Relaxed surfaces of Po3La2 (R-3m)

Miller indices refer to the conventional cell with roughly a = 4.7 Å, c = 33.7 Å. A slab's termination, or an adsorbate's site, needn't be the most stable one. Unless it was free, the lattice is the bulk crystal's, which may come from another functional.

A (0001) slab (2 La and 3 Po atoms), relaxed in r2SCAN:
5
Lattice="4.7566 0 0 -2.3783 4.1193 0 0 0 23.1961" pbc="T T F"
Po 0 0 7.827
La 2.378 1.373 9.47
Po 0 2.746 11.598
La 0 0 13.726
Po 2.378 1.373 15.369
